Relaxed surfaces of Ba8Hf3Ta4O24 (Cmmm)

Miller indices refer to the conventional cell with roughly a = 11.8 Å, b = 16.7 Å, c = 5.8 Å. A slab's termination, or an adsorbate's site, needn't be the most stable one. Unless it was free, the lattice is the bulk crystal's, which may come from another functional.

A (100) slab (16 Ba, 6 Hf, 48 O and 8 Ta atoms), relaxed in r2SCAN with the first 31 atoms held:
78
Lattice="5.8476 0 0 0 16.6395 0 0 0 27.5261" pbc="T T F"
Ba 2.924 1.863 12.322
O 0 2.325 12.322
Ta 0 4.183 12.322
O 0 6.235 12.322
Ba 2.924 6.253 12.322
Hf 0 8.32 12.322
O 0 10.405 12.322
Ba 2.924 10.386 12.322
Ta 0 12.457 12.322
O 0 14.314 12.322
Ba 2.924 14.777 12.322
O 1.44 4.207 13.763
O 4.407 4.207 13.763
O 1.496 8.32 13.763
O 4.352 8.32 13.763
O 1.44 12.433 13.763
O 4.407 12.433 13.763
O 1.564 0 13.963
O 4.284 0 13.963
Ba 0 1.953 15.051
Ba 0 14.687 15.051
O 2.924 6.259 15.227
O 2.924 10.38 15.227
Ta 2.924 0 15.253
O 2.924 2.06 15.281
Hf 2.924 4.16 15.254
Ta 2.924 8.32 15.255
Hf 2.924 12.48 15.254
O 2.924 14.579 15.281
Ba 0 6.367 15.457
Ba 0 10.272 15.457
O 1.517 0 7.944
O 1.488 8.32 8.15
O 4.37 8.32 8.199
O 4.657 4.182 8.346
O 4.657 12.458 8.346
O 4.654 0 8.974
Ba 0.084 2.097 9.116
Ba 5.845 6.419 9.084
Ba 5.845 10.221 9.084
Ba 0.084 14.543 9.116
Ta 2.807 0 9.217
Ta 2.907 8.32 9.3
O 2.85 2.103 9.434
O 2.85 14.537 9.434
Hf 3.158 4.191 9.511
O 2.874 6.237 9.516
O 2.874 10.402 9.516
Hf 3.158 12.448 9.511
O 1.263 4.23 10.822
O 1.263 12.409 10.822
O 2.048 0 10.931
O 1.511 8.32 10.955
O 4.339 8.32 10.95
O 4.227 4.176 11.137
O 4.227 12.463 11.137
O 4.537 0 16.643
O 1.28 4.311 16.61
O 1.595 8.32 16.645
O 4.281 8.32 16.621
O 1.28 12.328 16.61
O 4.259 4.069 16.878
O 4.259 12.571 16.878
O 1.686 0 17.015
Ba 3.022 6.264 18.141
Ba 3.022 10.375 18.141
Hf 5.679 0 18.191
Ta 0.239 4.063 18.173
Ta 0.239 12.576 18.173
Ba 3.008 2.035 18.302
O 5.827 2.101 18.327
O 5.827 14.539 18.327
Ba 3.008 14.604 18.302
O 5.378 5.665 18.744
O 5.378 10.974 18.744
O 1.75 4.105 19.234
O 1.75 12.535 19.234
O 4.188 0 19.4

A (100) slab (16 Ba, 6 Hf, 48 O and 8 Ta atoms), relaxed in r2SCAN with the first 50 atoms held:
78
Lattice="5.8476 0 0 0 16.6395 0 0 0 30.1076" pbc="T T F"
Hf 0 0 12.122
O 0 2.085 12.122
Ba 2.924 2.066 12.122
Ta 0 4.137 12.122
O 0 5.995 12.122
Ba 2.924 6.457 12.122
Ba 2.924 10.183 12.122
O 0 10.645 12.122
Ta 0 12.502 12.122
O 0 14.554 12.122
Ba 2.924 14.573 12.122
O 1.496 0 13.563
O 4.352 0 13.563
O 1.44 4.113 13.563
O 4.407 4.113 13.563
O 1.44 12.527 13.563
O 4.407 12.527 13.563
O 1.564 8.32 13.763
O 4.284 8.32 13.763
Ba 0 6.367 14.851
Ba 0 10.272 14.851
O 2.924 2.06 15.027
O 2.924 14.579 15.027
Ta 2.924 0 15.055
Hf 2.924 4.16 15.054
O 2.924 6.259 15.081
Ta 2.924 8.32 15.052
O 2.924 10.38 15.081
Hf 2.924 12.48 15.054
Ba 0 1.953 15.257
Ba 0 14.687 15.257
O 1.564 0 16.345
O 4.284 0 16.345
O 1.44 4.207 16.545
O 4.407 4.207 16.545
O 1.496 8.32 16.545
O 4.352 8.32 16.545
O 1.44 12.433 16.545
O 4.407 12.433 16.545
Ba 2.924 1.863 17.985
O 0 2.325 17.985
Ta 0 4.183 17.985
O 0 6.235 17.985
Ba 2.924 6.253 17.985
Hf 0 8.32 17.985
O 0 10.405 17.985
Ba 2.924 10.386 17.985
Ta 0 12.457 17.985
O 0 14.314 17.985
Ba 2.924 14.777 17.985
O 1.461 0.155 7.975
O 4.386 0.155 7.975
Ba 0 15.106 8.878
O 2.924 14.36 8.967
Ta 2.924 0.303 9.104
Ba 0 2.42 9.173
O 2.924 2.081 9.405
Hf 2.924 12.59 9.387
O 1.473 12.431 10.626
O 4.375 12.431 10.626
O 1.517 16.462 10.703
O 4.331 16.462 10.703
O 1.393 4.04 10.825
O 4.454 4.04 10.825
O 1.393 12.359 19.283
O 4.454 12.359 19.283
O 1.517 8.142 19.405
O 4.331 8.142 19.405
O 1.473 4.111 19.481
O 4.375 4.111 19.481
Hf 2.924 4.27 20.721
O 2.924 10.401 20.702
Ba 0 10.74 20.934
Ta 2.924 8.622 21.003
O 2.924 6.04 21.141
Ba 0 6.787 21.23
O 1.461 8.474 22.133
O 4.386 8.474 22.133

A (111) slab (24 Ba, 9 Hf, 72 O and 12 Ta atoms), relaxed in r2SCAN with the first 50 atoms held:
117
Lattice="10.178 0 0 3.4234 11.228 0 0 0 30.82" pbc="T T F"
Hf 1.712 5.614 12.316
O 4.269 1.813 12.897
Ba 5.112 4.598 12.936
O 10.158 4.601 12.934
O 5.971 7.363 12.922
Ba 6.591 10.284 12.892
O 9.233 1.959 12.952
O 10.993 7.404 12.962
O 11.701 10.085 13.014
Ta 8.49 3.567 13.565
Ta 10.183 9.171 13.571
O 7.631 5.353 14.149
Ba 3.399 8.364 14.063
O 6.79 2.574 14.171
O 2.609 5.369 14.203
O 8.505 8.162 14.187
O 9.333 10.915 14.194
Ba 1.523 2.439 14.253
O 4.368 10.897 14.349
Hf 5.089 1.523 14.812
Hf 6.801 7.137 14.812
O 9.233 3.376 15.275
Ba 8.655 0.607 15.371
O 4.269 3.359 15.43
O 5.096 6.111 15.438
O 10.993 8.904 15.421
O 3.388 0.471 15.454
O 5.971 8.921 15.476
Ba 10.202 5.91 15.561
Ta 3.419 5.102 16.053
Ta 5.111 10.706 16.06
O 1.901 4.189 16.611
O 0.945 1.086 16.672
O 5.909 1.232 16.727
Ba 7.01 3.989 16.732
O 2.609 6.87 16.662
O 7.631 6.91 16.702
O 3.444 9.673 16.69
Ba 8.49 9.676 16.688
Hf 11.89 8.659 17.308
Ba 3.168 2.102 17.884
O 4.269 4.859 17.889
O 9.233 5.005 17.944
Ba 5.112 7.643 17.928
O 10.158 7.646 17.926
O 5.971 10.409 17.914
O 8.277 1.902 18.006
O 10.993 10.449 17.954
Ta 6.759 0.989 18.563
Ta 8.49 6.613 18.557
O 9.425 0.188 7.452
Ba 6.642 7.033 7.992
O 5.711 4.757 8.093
O 10.787 4.578 8.167
O 11.675 7.187 8.316
Ta 8.16 0.603 8.649
Ba 3.238 4.919 8.784
Ta 10.205 6.186 8.8
O 9.022 7.965 8.892
O 7.732 2.413 8.973
O 10.154 10.62 9.017
O 8.329 5.375 9.21
O 4.451 7.864 9.225
O 2.546 2.285 9.306
Ba 4.854 10.882 9.467
Hf 6.701 4.125 9.65
Hf 8.545 9.648 9.936
O 9.148 0.302 10.17
O 4.229 0.225 10.392
O 6.778 8.702 10.373
Ba 12.063 8.726 10.414
Ba 10.214 2.999 10.478
O 5.125 3.073 10.526
O 5.969 5.899 10.597
O 10.8 5.997 10.589
Ta 3.424 2.048 10.928
Ta 5.057 7.623 10.989
O 2.57 3.886 11.588
O 3.384 6.688 11.626
O 4.348 9.278 11.604
O 1.916 1.144 11.661
O 7.657 3.843 11.682
O 9.373 9.359 11.677
Ba 6.906 1.088 11.814
Ba 8.367 6.552 11.755
Ba 3.428 11.171 18.973
O 5.864 2.666 19.133
O 6.792 5.625 19.088
O 7.621 8.406 19.09
O 2.589 8.433 19.154
O 0.939 2.375 19.406
Ba 11.809 5.584 19.378
O 8.613 11.17 19.364
Hf 5.1 4.536 19.847
Hf 6.866 10.127 19.926
Ba 8.662 3.667 20.191
O 4.336 6.43 20.336
O 9.135 6.446 20.343
O 4.996 9.327 20.349
O 7.722 0.857 20.43
O 3.374 3.439 20.489
Ba 10.16 8.897 20.654
O 2.823 0.738 20.975
Ta 1.699 2.498 21.042
Ta 3.439 8.032 21.124
O 6.198 4.197 21.443
O 10.988 4.01 21.547
O 12.013 7.217 21.457
Ba 6.757 6.883 21.705
O 7.548 9.498 21.707
O 12.752 9.852 21.734
Ba 5.374 1.636 21.766
Hf 8.738 0.448 22.078
O 10.551 1.347 22.122
O 4.517 7.978 22.665
Ba 5.311 10.338 22.862
O 7.308 0.716 23.251

A (010) slab (16 Ba, 6 Hf, 48 O and 8 Ta atoms), relaxed in r2SCAN with the first 38 atoms held:
78
Lattice="5.8476 0 0 0 11.7259 0 0 0 32.3499" pbc="T T F"
O 0 0 12.182
Ba 2.924 0 12.201
O 2.924 2.904 12.207
O 2.924 8.822 12.207
Ba 0 3.134 12.315
Ba 0 8.591 12.315
Ba 2.924 5.863 12.404
Hf 0 0 14.267
O 1.496 1.441 14.267
O 4.352 1.441 14.267
Ta 2.924 2.933 14.267
O 1.564 4.222 14.267
O 4.284 4.222 14.267
O 1.564 7.504 14.267
O 4.284 7.504 14.267
Ta 2.924 8.793 14.267
O 1.496 10.285 14.267
O 4.352 10.285 14.267
Ba 2.924 5.863 16.13
Ba 0 3.134 16.22
Ba 0 8.591 16.22
Ba 2.924 0 16.334
O 2.924 2.904 16.327
O 2.924 8.822 16.327
O 0 0 16.352
O 0 5.863 16.592
Ta 0 0 18.404
O 1.44 1.441 18.38
O 4.407 1.441 18.38
Hf 2.924 2.931 18.427
Ta 0 5.863 18.45
Hf 2.924 8.794 18.427
O 1.44 10.285 18.38
O 4.407 10.285 18.38
O 1.44 4.422 18.474
O 4.407 4.422 18.474
O 1.44 7.304 18.474
O 4.407 7.304 18.474
Ba 5.797 2.808 8.101
O 3.032 3.147 8.073
O 5.828 5.863 8.115
O 3.029 8.579 8.073
Ba 5.798 8.917 8.101
O 5.83 0 8.202
Ba 2.919 5.863 8.159
Ta 5.845 0 10.036
Hf 2.918 2.865 10.002
Hf 2.918 8.861 10.002
O 1.434 4.409 10.085
Ta 5.841 5.863 10.099
O 1.435 7.316 10.086
O 1.386 1.475 10.178
O 4.471 1.48 10.201
O 4.418 4.431 10.166
O 4.419 7.296 10.165
O 4.471 10.246 10.201
O 1.386 10.251 10.178
O 0.089 5.863 12.013
O 0 -0.001 20.318
Ba 2.923 0.001 20.428
Ba 2.924 5.866 20.411
Ba 0.034 2.743 20.555
O 3.062 2.922 20.588
O 0 5.865 20.553
O 2.792 8.803 20.586
Ba 5.812 8.982 20.551
O 1.923 1.475 22.426
O 4.387 4.423 22.371
O 1.459 7.313 22.368
O 3.897 10.268 22.431
Hf 0 5.866 22.485
Ta 2.858 3.136 22.664
Ta 2.988 8.594 22.67
O 1.428 4.396 22.784
O 4.424 7.342 22.784
O 3.627 2.47 24.174
O 2.228 9.242 24.192
Ba 2.899 0.003 24.29

A (221) slab (24 Ba, 9 Hf, 72 O and 12 Ta atoms), relaxed in r2SCAN with the first 39 atoms held:
117
Lattice="10.178 0 0 3.4234 15.1212 0 0 0 26.1154" pbc="T T F"
Ba 6.591 9.898 11.607
O 5.096 2.277 11.68
O 3.444 6.052 11.687
Ba 8.49 6.054 11.684
O 10.213 13.641 11.652
O 11.701 9.749 11.787
Ba 4.946 13.54 11.775
Ba 10.202 2.127 11.863
O 12.656 14.762 12.43
Ta 3.419 1.527 12.595
O 2.609 3.397 12.586
O 7.631 3.448 12.61
Hf 1.712 5.299 12.605
O 5.971 7.15 12.6
O 10.993 7.202 12.624
Ta 10.183 9.071 12.615
O 9.333 10.923 12.628
Hf 8.512 12.86 12.605
O 7.692 14.797 12.582
O 4.368 10.958 12.78
Ba 3.399 8.472 13.346
O 1.901 0.849 13.422
Ba 12.079 12.18 13.435
Ba 5.112 4.545 13.526
O 10.158 4.547 13.523
O 8.505 8.322 13.529
Ba 7.01 0.701 13.603
O 6.812 12.079 13.558
O 4.269 1.903 14.408
O 9.233 2.059 14.412
O 7.631 5.658 14.421
O 10.993 9.43 14.45
Ta 8.49 3.78 14.459
O 2.609 5.691 14.467
Hf 6.801 7.561 14.458
O 5.971 9.464 14.495
Ta 5.111 11.342 14.457
O 4.368 13.062 14.504
O 9.333 13.218 14.509
O 5.59 11.571 7.701
O 3.246 1.44 8.034
O 8.45 12.805 8.032
O 1.519 5.269 8.085
Ba 4.896 9.178 8.095
Ba 3.335 12.63 8.096
Ba 8.395 1.503 8.215
Ba 6.723 5.234 8.225
O 10.095 9.063 8.199
O 2.783 10.272 8.425
O 0.648 2.688 8.805
O 9.168 6.28 8.807
Ta 6.987 12.159 8.829
O 6.059 2.76 8.864
O 11.068 14.225 8.898
Hf 1.796 0.752 9.045
O 4.393 6.329 8.98
Ta 10.305 4.604 9.051
Hf 8.563 8.374 9.068
O 7.464 10.178 9.052
O 5.876 13.89 9.081
Ba 3.493 3.733 9.375
Ba 5.167 0.085 9.454
Ba 1.892 7.911 9.472
O 8.477 3.811 9.607
Ba 10.592 11.259 9.555
O 10.075 0.072 9.674
O 6.753 7.438 9.722
O 12.738 12.672 10.582
O 7.677 1.18 10.698
O 6.011 4.963 10.75
Ta 5.043 6.778 10.74
O 4.417 8.555 10.654
Ta 11.864 14.343 10.731
O 2.555 1.222 10.767
Hf 6.761 3.008 10.795
O 10.963 4.886 10.757
O 7.398 12.372 10.766
O 9.252 8.609 10.861
O 6.782 3.023 15.156
Ba 8.679 10.673 15.236
Ba 6.837 14.496 15.236
O 5.124 6.827 15.29
O 3.487 10.57 15.295
O 11.757 14.201 15.325
Ba 1.67 3.054 15.63
Ba 10.386 6.645 15.584
O 5.987 0.327 16.19
O 4.336 4.203 16.182
O 9.18 4.178 16.188
O 2.654 7.934 16.231
O 11.017 11.715 16.213
Hf 5.23 2.327 16.415
Ta 3.473 6.018 16.435
O 7.658 8.082 16.435
Ta 10.326 13.667 16.392
Hf 11.985 9.871 16.456
O 5.983 11.658 16.457
O 1.874 5.284 17.004
O 8.519 12.781 17.12
O 3.491 1.417 17.246
Ba 8.502 1.482 17.202
Ba 3.309 12.963 17.154
O 10.198 9.015 17.348
O 0.797 0.527 17.391
Ba 4.883 8.957 17.386
Ba 6.812 5.244 17.556
O 6.382 2.794 17.872
O 4.503 6.488 17.911
O 2.906 10.428 17.914
O 11.22 14.06 17.945
Ta 8.494 8.641 18.013
Hf 7.023 12.097 18.013
Ta 2.311 0.511 18.447
O 7.462 10.175 18.58
O 6.045 13.7 18.661
O 8.342 7.17 18.992
O 1.98 1.377 19.923

A (110) slab (32 Ba, 12 Hf, 96 O and 16 Ta atoms), relaxed in r2SCAN:
156
Lattice="10.178 0 0 0 11.6953 0 0 0 34.97" pbc="T T F"
Hf 1.674 2.924 8.173
O 0.858 1.49 9.019
O 3.351 2.924 8.972
O 0.858 4.358 9.019
Ba 8.446 8.771 9.033
O 5.762 1.522 9.229
Ba 8.22 2.924 9.163
O 5.762 4.325 9.229
Ba 3.543 6.087 9.161
O 0.813 7.182 9.239
O 3.548 8.771 9.24
O 0.813 10.361 9.239
Ba 3.543 11.456 9.161
O 8.606 0.186 9.253
O 8.606 5.662 9.253
O 6.022 7.369 9.258
O 6.022 10.174 9.258
Ta 5.194 8.771 10.161
Ta 5.111 2.924 10.261
Ta 10.123 5.933 10.285
Ta 10.123 11.61 10.285
Ba 6.774 -0.001 11.316
Ba 6.774 5.848 11.316
Ba 1.746 8.771 11.278
O 1.67 0.093 11.457
O 4.137 1.523 11.451
O 9.364 1.504 11.522
O 6.717 2.924 11.461
O 4.137 4.324 11.451
O 9.364 4.344 11.522
O 1.67 5.755 11.457
O 4.271 7.282 11.475
O 9.305 7.286 11.469
O 4.271 10.261 11.475
O 9.305 10.257 11.469
O 6.782 8.771 11.561
Ba 1.667 2.924 11.652
Hf 3.375 0.006 12.67
Hf 8.504 2.924 12.717
Hf 3.375 5.841 12.67
Hf 8.446 8.771 12.728
O 2.556 7.341 13.823
O 0.038 8.771 13.846
Ba 5.057 8.771 13.817
O 2.556 10.202 13.823
O 5.081 0.033 13.88
O 7.548 1.438 13.891
O 2.549 1.5 13.89
O 0.013 2.924 13.933
Ba 5.067 2.924 13.887
O 2.549 4.347 13.89
O 7.548 4.409 13.891
O 5.081 5.815 13.88
O 7.587 7.286 13.911
O 7.587 10.257 13.911
Ba 10.156 0.014 14.136
Ba 10.156 5.834 14.136
Ta 1.687 8.771 15.028
Ta 6.754 0.015 15.087
Ta 1.708 2.924 15.141
Ta 6.754 5.833 15.087
O 0.957 7.414 16.102
O 0.957 10.129 16.102
O 8.273 0.022 16.155
O 0.949 1.56 16.174
O 0.949 4.288 16.174
O 8.273 5.825 16.155
O 5.902 7.284 16.228
O 3.394 8.771 16.22
O 5.902 10.259 16.228
O 5.902 1.442 16.254
O 3.389 2.924 16.28
O 5.902 4.406 16.254
Ba 3.177 5.858 16.368
Ba 8.653 8.771 16.385
Ba 3.177 11.685 16.368
Ba 8.662 2.924 16.454
Hf 5.099 2.924 17.518
Hf 5.079 8.771 17.452
Ba 1.516 8.771 18.516
Ba 7.001 0.01 18.602
Ba 1.525 2.924 18.585
Ba 7.001 5.837 18.602
O 4.276 1.436 18.742
O 6.784 2.924 18.75
O 4.276 4.412 18.742
O 4.276 7.29 18.716
O 6.789 8.771 18.69
O 4.276 10.253 18.716
O 1.905 5.87 18.815
O 9.229 7.407 18.796
O 9.229 10.135 18.796
O 1.905 11.673 18.815
O 9.221 1.566 18.868
O 9.221 4.282 18.868
Ta 8.47 8.771 19.829
Ta 8.491 2.924 19.942
Ta 3.424 5.863 19.883
Ta 3.424 11.68 19.883
Ba 0.022 5.861 20.834
Ba 0.022 11.682 20.834
O 10.165 8.771 21.037
O 2.591 1.438 21.059
O 7.622 1.493 21.147
O 10.14 2.924 21.124
O 2.591 4.41 21.059
O 7.622 4.354 21.147
O 5.097 5.88 21.09
O 2.63 7.286 21.079
O 7.629 7.348 21.08
Ba 5.111 8.771 21.083
O 7.629 10.195 21.08
O 2.63 10.257 21.079
O 5.097 11.662 21.09
Ba 5.121 2.924 21.153
Hf 1.732 2.924 22.242
Hf 6.803 5.854 22.3
Hf 1.675 8.771 22.253
Hf 6.803 11.689 22.3
Ba 8.511 8.771 23.318
O 3.396 2.924 23.409
O 0.814 7.352 23.448
O 0.814 10.191 23.448
O 0.873 1.438 23.501
O 5.907 1.435 23.495
O 0.873 4.409 23.501
O 5.907 4.413 23.495
O 8.508 5.94 23.513
O 6.041 7.371 23.519
O 3.461 8.771 23.509
O 6.041 10.172 23.519
O 8.508 11.602 23.513
Ba 3.404 0.001 23.654
Ba 8.432 2.924 23.692
Ba 3.404 5.847 23.654
Ta 0.055 0.086 24.685
Ta 0.055 5.762 24.685
Ta 5.067 8.771 24.709
Ta 4.984 2.924 24.809
O 9.365 1.334 25.731
O 4.156 1.522 25.712
O 6.63 2.924 25.73
O 4.156 4.326 25.712
O 9.365 4.513 25.731
O 1.572 6.034 25.717
O 4.416 7.37 25.741
O 4.416 10.173 25.741
O 1.572 11.509 25.717
Ba 6.635 0.239 25.809
Ba 6.635 5.608 25.809
Ba 1.958 8.771 25.807
Ba 1.732 2.924 25.937
O 9.32 7.337 25.951
O 6.827 8.771 25.998
O 9.32 10.205 25.951
Hf 8.504 8.771 26.797
